Relaxed point defects in Ti5VC5 (C2/m)

Each is one defect in a periodic cell, named by the atoms that it adds and removes. Nearby atoms may have rearranged, and its site needn't be the most stable one. Unless it was free, the lattice is the bulk crystal's, which may come from another functional.

One interstitial Ni atom (C30NiTi30V6), relaxed in PBEsol with the lattice free:
67
Lattice="-2.8695 -6.367 -5.697 2.8391 -6.4271 5.7791 -9.5618 -0.0226 -0.0112" pbc="T T T"
Ti -9.661 -6.378 -4.696
C -4.773 -6.388 -4.722
C -6.724 -8.526 -3.758
C -6.704 -4.267 -3.797
Ti -1.897 -8.494 -3.669
Ti -6.696 -6.392 -3.709
C -1.925 -6.374 -3.75
Ti -1.904 -4.245 -3.724
V -8.59 -4.245 -2.872
V -8.624 -8.528 -2.803
C -3.838 -8.525 -2.816
C -8.612 -6.376 -2.808
V -3.833 -6.391 -2.823
C -3.82 -4.259 -2.839
Ti -5.74 -4.263 -1.956
Ti -5.768 -8.524 -1.929
Ti -10.525 -6.389 -1.909
C -5.746 -6.39 -1.875
C -10.496 -4.241 -1.927
C -10.513 -8.528 -1.846
Ti -2.755 -4.267 -0.955
C -7.629 -4.226 -0.965
Ti -7.481 -2.101 -0.982
Ti -7.564 -10.656 -0.912
C -2.901 -10.67 -0.899
Ti -2.8 -8.554 -0.94
C -7.681 -8.522 -0.902
Ti -7.588 -6.376 -0.929
C -2.942 -6.404 -0.928
C -2.88 -2.134 -0.947
Ti -9.487 -3.776 -0.139
Ti -4.844 -6.423 0.029
Ti -4.771 -2.135 0.021
Ti 0.018 -0.053 0.043
Ti -4.801 -10.678 0.061
Ti -0.032 -8.465 0.081
Ni -0.249 -5.694 0.642
C -6.699 -10.684 1.03
Ti -6.803 -8.563 1.032
C -1.954 -8.57 1.022
Ti -2.228 -6.507 1.024
C -6.68 -6.418 1.026
Ti -6.803 -4.277 1.017
C -1.861 -4.316 0.966
C -6.672 -2.145 0.984
Ti -2.034 -2.144 1.012
Ti -2.04 -10.685 1.058
C 0.92 -4.292 1.901
Ti -3.86 -8.576 2.046
C 0.926 -8.561 1.971
C -3.944 -6.429 1.99
Ti -3.835 -4.288 2.012
Ti -8.463 -6.509 2.134
C -5.756 -8.553 2.936
V -0.977 -8.553 2.939
C -0.959 -6.433 2.862
C -5.747 -4.284 2.907
V -0.965 -4.301 2.879
V -5.738 -6.422 2.956
Ti -7.688 -8.557 3.791
Ti -2.881 -6.417 3.797
Ti -7.673 -4.297 3.781
C -2.868 -4.293 3.843
C -2.849 -8.55 3.867
C -7.613 -6.428 3.948
C -4.802 -6.417 4.828
Ti 0.086 -6.425 4.807
